Relaxed structures: amorphous As7Te73Se20

A learned potential made each cell by melting and quenching, and DFT then relaxed it at 0 K.

A cell of the glass, with its volume free (As6Se20Te72), relaxed in r2SCAN+rVV10:
98
Lattice="15.0979 0 0 0 15.0979 0 0 0 15.0979" pbc="T T T"
Te 1.008 4.856 0.033
Se 7.41 5.916 0.282
Te 5.308 15.078 0.293
Te 11.641 5.086 0.492
Te 0.032 2.349 1.038
As 5.423 7.108 0.976
Se 10.032 13.267 0.969
Te 1.791 9.61 1.174
Te 8.677 9.548 1.427
Te 2.047 12.387 1.622
Te 4.24 1.944 1.866
Te 13.713 8.52 2.114
Te 13.541 4.225 2.358
Se 4.793 5.409 2.566
Te 13.727 11.787 2.814
Se 7.224 2.603 2.893
Te 6.443 8.807 2.851
Te 11.293 7.511 3.019
Te 9.6 3.643 3.064
Te 2.534 6.545 3.121
Te 2.366 0.405 3.201
Te 13.997 14.651 3.337
Te 7.657 0.161 3.548
Te 11.042 11.505 3.526
Te 5.245 11.964 3.452
Se 8.448 5.851 3.655
Te 11.352 0.153 3.859
Se 0.014 8.106 4.35
Se 7.568 12.217 4.366
Se 3.579 8.47 4.48
Te 1.013 4.007 4.822
Se 11.058 9.368 4.883
Te 3.921 14.017 4.925
Te 4.641 3.414 5.717
Te 14.396 6.117 5.718
Te 5.474 7.318 5.944
Te 14.47 2.033 6.045
Te 10.618 3.512 6.024
Te 9.621 6.357 6.139
As 7.348 3.013 6.28
Te 1.727 11.462 6.275
Te 7.42 0.392 6.361
Te 11.534 0.337 6.642
Te 7.817 10.793 6.763
As 13.464 12.393 6.849
Se 3.489 1.625 7.081
Te 5.146 10.663 7.151
Se 13.585 10.022 7.474
Se 7.641 6.193 7.639
Te 10.947 12.735 7.568
Te 3.884 5.903 7.712
As 0.809 9.468 7.743
Te 14.345 3.659 8.326
Te 11.904 7.141 8.251
Te 1.916 13.458 8.273
Te 5.024 13.187 8.4
Se 7.604 3.309 8.647
Te 11.293 3.913 8.841
Se 14.316 13.484 8.831
Te 2.329 2.961 8.962
Te 11.089 9.697 9.154
Te 7.974 0.893 9.563
Se 3.181 7.666 9.56
Te 8.358 9.452 9.682
Se 11.323 1.479 9.846
Te 1.44 10.251 10.214
Te 13.897 1.45 10.54
Te 1.973 0.568 10.571
As 5.321 7.901 10.65
Te 14.208 11.556 10.96
Te 4.876 12.086 10.996
Te 14.875 5.78 11.074
Te 8.7 6.382 11.317
Se 6.144 1.082 11.359
Te 5.716 5.368 11.444
Te 12.288 6.66 11.593
Te 7.348 13.066 11.727
Te 3.243 4.092 11.823
As 8.426 10.678 12.166
Te 10.634 12.167 12.151
Te 9.439 3.819 12.266
Te 14.755 3.504 12.602
Te 13.17 14.732 12.728
Te 2.194 13.402 12.857
Se 4.882 8.249 13.058
Te 3.593 0.687 13.226
Se 14.047 9.878 13.248
Te 7.247 2.588 13.28
Te 1.441 9.309 13.553
Te 8.669 7.622 13.957
Te 4.925 10.612 14.126
Se 3.391 4.81 14.338
Te 12.934 7.257 14.262
Te 11.776 1.379 14.422
Te 9.307 0.202 14.568
Te 11.702 11.785 14.658
Te 0.301 13.575 14.889
Te 7.456 11.559 14.964

A cell of the glass, with its volume free (As8Se20Te74), relaxed in r2SCAN+rVV10:
102
Lattice="15.1381 0 0 0 15.1381 0 0 0 15.1381" pbc="T T T"
Se 8.174 5.852 0.34
Se 4.002 7.946 0.441
Se 7.387 9.493 0.367
Te 12.36 6.707 0.503
Te 9.006 1.5 0.606
Te 13.309 11.32 0.583
As 9.442 4.107 1.326
Se 4.959 4.212 1.256
Te 10.993 12.656 1.404
Te 5.035 0.284 1.925
Te 0.752 8.197 1.914
Te 14.611 4.754 1.954
Te 3.012 9.928 2.068
Te 6.136 10.996 2.11
Te 12.661 2.652 2.409
Te 10.21 9.946 2.463
Te 6.835 6.452 2.568
Te 13.048 9.277 2.579
Te 14.646 14.271 2.68
Te 3.179 5.329 2.934
Te 8.238 0.603 3.105
Te 2.229 13.541 3.245
Se 1.418 3.483 3.275
As 11.073 5.708 3.339
Te 7.341 3.922 3.575
Se 9.848 7.632 3.964
Te 5.374 13.498 4.044
Se 1.709 11.261 4.184
Te 14.245 1.358 4.339
Se 6.861 9.954 4.34
Te 10.684 0.853 4.406
Se 3.587 1.552 4.407
Te 11.607 13.27 4.494
Te 8.987 11.703 4.719
Te 13.399 5.848 4.825
Te 1.311 7.269 4.798
Te 9.63 4.293 5.19
Te 3.658 8.622 5.272
Te 5.428 6.404 5.485
As 4.656 0.234 5.988
Te 14.217 10.087 6.179
As 14.507 13.255 6.648
Te 11.627 9.356 6.662
Te 4.602 11.803 6.806
Te 7.378 7.872 6.917
Se 0.41 0.297 7.069
Te 12.012 6.626 7.149
Se 3.049 13.805 7.096
Se 7.99 0.668 7.221
Te 8.534 13.232 7.179
Te 12.064 2.963 7.257
Te 11.991 13.543 7.341
Te 3.252 2.527 7.368
Te 5.899 3.543 8.164
Te 1.312 5.267 8.171
Te 0.117 11.412 8.411
Te 14.528 2.305 8.488
Te 2.841 8.932 8.47
Te 3.876 6.375 8.812
As 6.222 1.006 8.946
Te 10.199 1.895 9.097
Te 14.708 7.398 9.149
Te 8.578 4.645 9.197
Te 6.999 7.084 9.54
Te 5.071 11.2 9.489
Te 9.019 10.674 9.623
Te 2.306 2.647 10.081
Se 12.386 9.229 10.172
Se 6.127 13.311 10.415
Te 1.888 13.4 10.403
As 8.572 13.09 10.512
Te 13.567 5.268 10.611
Te 13.758 0.696 10.845
Se 7.575 1.336 10.93
Te 11.122 7.006 11.041
Te 1.19 8.672 11.094
Se 12.345 12.353 11.143
Te 3.479 0.39 11.181
Te 11.637 2.678 11.453
Te 3.243 5.931 11.818
Te 9.017 9.078 11.942
Te 9.43 4.663 12.004
As 12.824 10.276 12.288
Te 5.738 5.154 12.595
Te 5.729 2.353 12.744
Te 10.174 15.07 12.754
Te 0.077 2.893 12.88
Se 4.943 10.58 12.868
Te 0.767 12.641 12.91
Se 8.792 12.916 12.922
Te 12.859 14.003 13.054
Te 14.618 7.268 13.306
Se 10.787 9.943 13.592
As 5.674 8.593 14.069
Te 1.654 4.933 14.259
Se 0.47 9.282 14.548
Te 11.394 4.282 14.556
Te 4.429 12.34 14.624
Te 1.819 14.538 14.568
Te 3.475 2.691 14.917
Te 6.535 14.242 14.983
Te 14.846 1.127 15.111

A cell of the glass, with its volume free (As6Se20Te72), relaxed in r2SCAN+rVV10:
98
Lattice="15.009 0 0 0 15.009 0 0 0 15.009" pbc="T T T"
Te 1.098 5.149 0.014
Te 11.105 5.155 0.105
Se 8.119 12.65 0.167
Te 2.322 14.31 0.231
As 10.785 0.134 0.276
Te 2.81 10.904 0.318
Te 5.378 2.834 0.463
Te 6.525 0.154 0.623
Te 14.275 1.926 0.577
Se 12.247 13.297 0.845
Te 8.609 4.099 0.891
Te 0.085 10.849 1.076
Te 3.237 6.156 1.379
Te 11.277 7.649 1.397
Te 7.192 8.434 1.475
Se 11.774 1.57 1.901
Se 14.975 8.511 2.095
Te 14.588 4.137 2.221
Te 4.425 11.899 2.353
Te 9.264 9.851 2.675
Te 4.571 4.051 2.864
Te 9.165 2.255 2.97
Te 0.318 13.403 3.042
Te 8.057 12.326 3.225
Te 7.57 6.065 3.345
Te 3.892 0.053 3.428
Te 2.19 2.32 3.546
Te 2.164 8.866 3.611
Te 12.716 7.073 3.702
Se 4.938 10.017 3.963
Se 14.881 0.78 4.105
Te 12.88 12.857 4.246
Se 11.074 5.179 4.375
Te 6.887 2.851 4.658
Te 12.789 3.402 5.026
Se 1.185 10.594 5.148
Te 5.945 0.279 5.273
Te 9.815 14.654 5.324
Te 6.152 7.409 5.377
Te 0.832 6.147 5.573
Te 7.005 11.627 5.727
Te 8.834 8.722 6.17
As 14.786 0.599 6.604
Te 11.202 10.414 6.675
Se 12.003 7.961 6.818
Te 13.957 13.045 6.784
Te 2.946 2.625 6.877
Se 8.947 12.81 7.037
Se 2.072 0.202 7.151
Te 13.915 4.903 7.209
Te 5.178 5.428 7.191
Te 3.66 11.981 7.218
Te 2.854 7.174 7.305
Te 11.138 0.993 7.398
Te 0.391 9.085 7.37
Te 8.779 5.412 7.871
Te 4.985 9.676 8.104
Se 6.51 2.068 8.444
Te 8.393 8.429 8.898
Te 5.089 13.612 9.07
As 8.416 3.091 9.234
As 11.91 7.794 9.239
Te 1.312 11.159 9.212
Te 4.064 3.098 9.402
Te 11.146 5.24 9.441
Te 14.493 7.114 9.477
Te 8.142 11.256 9.576
Te 9.889 14.978 9.649
Te 14.286 1.693 9.761
Te 10.678 12.373 10.229
Te 13.874 13.983 10.309
Se 1.709 4.38 10.416
As 2.38 8.435 10.681
Te 2.961 14.01 10.811
Te 4.862 9.307 10.998
Te 14.285 10.699 11.167
Se 8.021 3.856 11.502
Te 5.545 5.008 11.64
Te 7.063 14.516 11.641
Te 13.406 4.436 11.804
Te 1.014 1.658 12.103
Te 2.712 6.056 12.054
Se 8.191 7.292 12.202
Se 11.814 8.401 12.401
Te 11.082 2.919 12.544
Te 0.348 13.941 12.704
Te 1.128 9.422 12.797
Se 9.481 12.825 13.14
Se 12.016 0.663 13.224
Te 4.621 14.313 13.332
Te 7.69 1.63 13.361
Te 13.451 6.633 13.495
Te 9.618 8.896 13.647
As 6.473 6.493 13.685
Se 4.863 8.285 13.691
Te 11.57 11.552 14.04
Te 6.657 10.567 14.391
Se 1.964 1.865 14.858

A cell of the glass, with its volume free (As8Se20Te74), relaxed in r2SCAN+rVV10:
102
Lattice="15.2939 0 0 0 15.2939 0 0 0 15.2939" pbc="T T T"
Te 10.993 9.883 0.035
Te 12.304 12.516 0.103
Te 0.917 12.429 0.346
Se 2.879 1.864 0.495
Te 13.067 5.889 0.6
Se 9.048 13.961 0.604
Se 4.899 3.089 0.753
Te 10.392 6.895 0.856
Te 1.564 7.771 0.992
Te 7.993 10.269 1.1
As 12.133 3.504 1.268
Se 5.3 7.062 1.31
Se 14.328 2.452 1.35
Te 5.276 12.06 1.373
Te 0.539 4.625 1.549
As 14.494 8.913 1.511
Te 7.186 5.034 1.724
Se 8.736 2.619 1.809
Te 2.922 13.597 1.851
Se 15.042 11.157 2.255
Te 11.419 13.736 2.61
Te 5.7 2.897 3.316
Te 7.394 14.938 3.549
Se 11.74 3.998 3.628
Se 11.179 10.063 3.573
Te 10.627 7.523 3.756
Se 2.572 9.625 3.756
As 9.578 2.975 3.972
Te 7.848 8.203 4.111
Te 3.39 4.353 4.165
Te 4.727 0.326 4.253
Te 15.177 4.803 4.304
Te 13.931 7.423 4.395
Te 4.581 7.897 4.389
Te 1.729 2.223 4.712
Te 10.374 0.451 4.825
Te 5.412 11.481 4.828
Te 13.328 12.83 4.863
Te 13.182 0.825 5.002
Se 1.985 13.103 5.248
Te 7.451 5.77 5.308
Te 7.783 12.781 5.262
As 12.536 10.286 5.54
Te 1.323 9.899 5.944
As 4.052 13.051 6.501
Te 1.611 7.281 6.851
Te 0.779 14.586 6.973
Te 10.881 4.042 7.145
Te 4.349 7.942 7.115
Te 7.965 1.596 7.237
Te 13.617 7.187 7.17
Te 13.764 4.038 7.364
Te 10.97 11.518 7.354
Se 13.363 1.346 7.465
Te 1.512 3.41 7.539
Te 10.798 6.781 7.609
Te 13.957 12.936 7.692
Te 7.257 9.258 7.803
Te 7.655 6.426 8.128
Te 4.839 3.819 8.153
Se 3.359 11.472 8.247
Te 3.823 1.24 8.292
Te 6.313 15.102 8.526
Te 7.387 3.4 9.255
Te 10.026 9.8 9.322
Te 10.726 15.226 9.439
Te 1.449 8.826 9.8
Te 1.46 4.669 10.242
Te 4.27 12.827 10.207
As 6.211 9.514 10.363
Se 6.684 11.881 10.373
Te 14.841 6.701 10.455
Te 13.853 3.689 10.628
Te 3.557 6.739 10.603
Te 12.483 9.248 10.824
As 8.836 14.245 11.022
Te 1.181 0.809 11.096
Te 12.795 0.072 11.294
Te 10.686 4.809 11.358
Se 4.719 4.436 11.521
Te 6.793 6.409 11.629
Te 13.604 12.679 11.556
Te 1.169 12.838 11.586
Se 8.102 8.87 11.684
Se 3.618 0.977 12.011
Te 1.454 10.107 12.434
Te 11.84 7.091 12.505
Se 10.032 12.691 12.477
Te 8.612 1.063 12.614
Te 8.607 5 13.183
Se 14.115 3.406 13.265
Te 15.163 1.016 13.506
Te 4.369 9.557 13.465
Te 0.811 6.97 13.644
Te 1.771 4.339 13.832
Se 4.326 4.977 13.828
Te 5.419 12.057 13.893
As 10.709 14.273 14.15
Te 13.674 9.349 14.337
Te 3.406 15.102 14.315
Te 7.121 15.235 14.603
Te 6.777 8.298 14.934

A cell of the glass, with its volume free (As6Se20Te72), relaxed in r2SCAN+rVV10:
98
Lattice="15.0416 0 0 0 15.0416 0 0 0 15.0416" pbc="T T T"
Te 10.185 11.488 0.02
Se 11.709 5.769 0.098
As 8.278 5.415 0.157
Te 12.428 2.029 0.53
Se 6.02 4.882 0.574
Te 7.511 11.617 0.585
Te 14.804 11.381 0.742
Te 8.442 7.955 0.803
Te 13.835 4.601 0.909
Se 2.934 7.207 1.162
Te 14.941 7.543 1.207
Te 3.953 11.687 1.165
Te 14.57 0.611 1.628
Te 12.781 9.238 1.739
Te 2.476 4.098 1.801
Te 11.072 13.425 1.782
Se 8.721 1.614 1.92
Te 10.908 7.028 2.249
Te 5.358 1.69 2.437
Se 2.793 1.628 2.548
Te 10.898 2.694 3.011
Te 6.09 9.56 3.191
Te 8.823 13.115 3.46
Te 4.676 13.196 3.457
Te 1.976 9.967 3.77
Te 1.131 12.617 4.101
Se 7.331 4.744 4.206
Te 13.441 12.121 4.275
Te 13.988 0.418 4.408
Se 5.252 7.502 4.443
Te 10.386 9.796 4.417
Te 14.055 3.246 4.802
Te 2.706 5.117 4.799
Te 0.308 6.386 4.799
Te 6.1 1.096 5.026
As 4.929 11.08 4.985
Te 10.295 14.777 5.19
As 7.465 6.912 5.309
Te 9.288 3.42 5.541
Te 10.905 5.892 5.748
Te 12.343 8.744 6.048
Te 1.516 2.61 6.25
Te 1.297 8.851 6.236
Te 7.108 12.138 6.241
Te 5.604 3.505 6.319
Te 8.526 9.833 6.573
Te 13.077 11.842 7.031
Se 11.38 2.462 7.285
Te 13.545 14.64 7.512
Se 6.832 6.268 7.613
Te 9.978 13.476 7.619
Te 1.27 14.544 7.791
Te 2.714 10.886 8.102
Te 14.726 3.579 8.163
Te 5.799 8.552 8.302
Te 3.795 2.534 8.376
Te 11.357 5.13 8.371
Te 4.692 14.941 8.421
Se 2.286 6.501 8.577
Te 14.693 7.02 8.689
Se 8.588 0.306 8.77
Te 11.684 8.015 9.201
As 10.695 1.365 9.351
Se 6.034 12.241 9.873
Te 1.204 12.776 9.934
As 2.683 9.219 10.18
Te 0.045 9.2 10.383
Te 11.635 11.247 10.424
Te 8.664 11.979 10.49
Se 9.815 3.121 10.714
Te 0.643 3.301 10.786
Te 2.591 5.434 10.892
Te 6.181 8.693 11.048
Te 12.214 13.968 10.999
Te 4.909 14.085 11.197
Se 8.557 9.506 11.372
Te 6.15 5.129 11.492
Te 5.955 2.393 11.632
Se 13.175 5.171 11.612
Se 1.255 14.901 11.593
Se 13.249 1.71 11.688
Se 2.767 10.952 11.936
Te 11.867 7.356 11.977
As 11.682 3.347 12.339
Te 8.609 5.768 12.597
Te 9.048 14.788 13.071
Te 13.695 10.837 13.316
Te 15.013 8.052 13.354
Te 12.897 13.593 13.623
Te 6.596 13.776 13.756
Te 4.436 1.754 13.897
Te 2.602 9.179 13.868
Te 2.23 3.407 13.959
Te 0.802 14.191 13.953
Te 4.533 6.582 14.299
Se 6.086 8.611 14.4
Te 8.619 2.137 14.49
Se 3.539 13.634 14.711

A cell of the glass, with its volume free (As8Se20Te74), relaxed in r2SCAN+rVV10:
102
Lattice="15.2189 0 0 0 15.2189 0 0 0 15.2189" pbc="T T T"
Se 10.397 3.279 0.29
Te 7.057 6.719 0.295
Te 2.79 11.192 0.516
Te 9.562 13.167 0.786
Te 1.827 5.378 1.076
Te 14.388 6.221 1.174
Se 8.774 9.028 1.346
Te 0.252 1.198 1.407
Te 6.651 1.246 1.46
As 11.164 8.804 1.496
Se 11.214 6.357 1.67
Te 5.617 11.688 1.872
Te 12.122 13.178 1.893
Te 4.216 2.445 2.345
Te 14.612 9.702 2.251
Te 11.767 0.637 2.471
Te 0.871 12.679 2.475
Te 2.261 9.04 2.559
Te 2.452 15.091 2.587
Te 7.217 5.622 3.209
Te 5.263 9.026 3.191
Te 8.296 13.283 3.262
Te 8.081 2.851 3.397
Te 14.658 2.639 3.592
Te 1.758 4.143 3.727
Te 12.392 6.087 3.937
Te 4.55 13.19 4.176
Te 9.809 0.217 4.398
Te 4.82 6.186 4.552
As 2.411 11.633 4.628
Te 0.719 7.495 4.68
Te 9.627 9.32 4.695
Te 14.222 13.175 4.763
Te 5.259 1.904 4.958
Te 14.6 10.052 5.099
Te 10.246 6.592 5.651
Te 6.393 9.939 5.687
Se 2.921 1.382 5.948
Se 10.533 3.715 6.07
Te 1.347 13.422 6.411
Te 2.615 7.448 6.705
Te 10.177 10.813 6.904
Te 12.683 15.205 6.881
Se 8.135 14.265 6.955
Te 6.645 6.459 7.14
Te 13.868 5.491 7.21
Te 4.004 10.474 7.153
Te 14.73 1.823 7.401
Te 6.789 3.371 7.508
Te 2.723 3.379 7.566
Te 12.594 7.843 7.58
Te 4.398 13.209 7.794
Se 7.906 10.845 8.112
Te 6.441 0.588 8.183
Te 0.358 11.128 8.236
Te 9.528 3.634 8.354
As 9.827 13.775 8.638
Se 11.001 0.662 8.775
Te 8.907 6.439 9.101
Te 4.915 7.298 9.139
Te 14.769 8.422 9.439
Te 12.644 4.217 9.545
Te 2.502 5.867 9.662
Te 13.827 12.617 9.741
Te 3.849 2.1 9.795
Te 15.189 1.701 10.135
Se 2.063 0.259 10.155
Te 7.788 9.159 10.243
Te 5.307 12.984 10.485
Te 11.549 6.36 10.713
Se 8.599 13.929 10.676
Te 8.007 1.274 10.925
Te 2.889 9.515 11.007
Te 9.806 10.854 11.229
Se 13.524 9.168 11.525
As 12.762 0.009 11.644
Te 2.986 12.158 11.718
Se 7.483 4.539 11.88
As 14.744 11.247 11.896
Te 2.58 4.527 12.067
Se 11.61 2.146 12.162
Te 8.147 7.144 12.776
As 4.966 1.69 12.929
Te 11.349 13.252 12.873
Se 3.821 8.124 12.974
Te 1.642 6.831 13.417
Se 8.442 0.882 13.498
Se 14.085 0.644 13.559
Se 6.929 13.08 13.626
Te 11.178 5.023 13.735
Te 9.151 9.86 13.921
As 13.486 11.965 13.927
Te 0.26 13.779 13.978
Te 6.857 3.381 14.121
As 10.766 1.258 14.241
Te 13.849 4.549 14.188
Te 6.205 10.705 14.174
Se 3.179 1.945 14.448
Se 11.743 9.05 14.393
Te 4.831 14.77 14.412
Te 0.524 9.955 14.575
Se 5.075 5.143 14.882
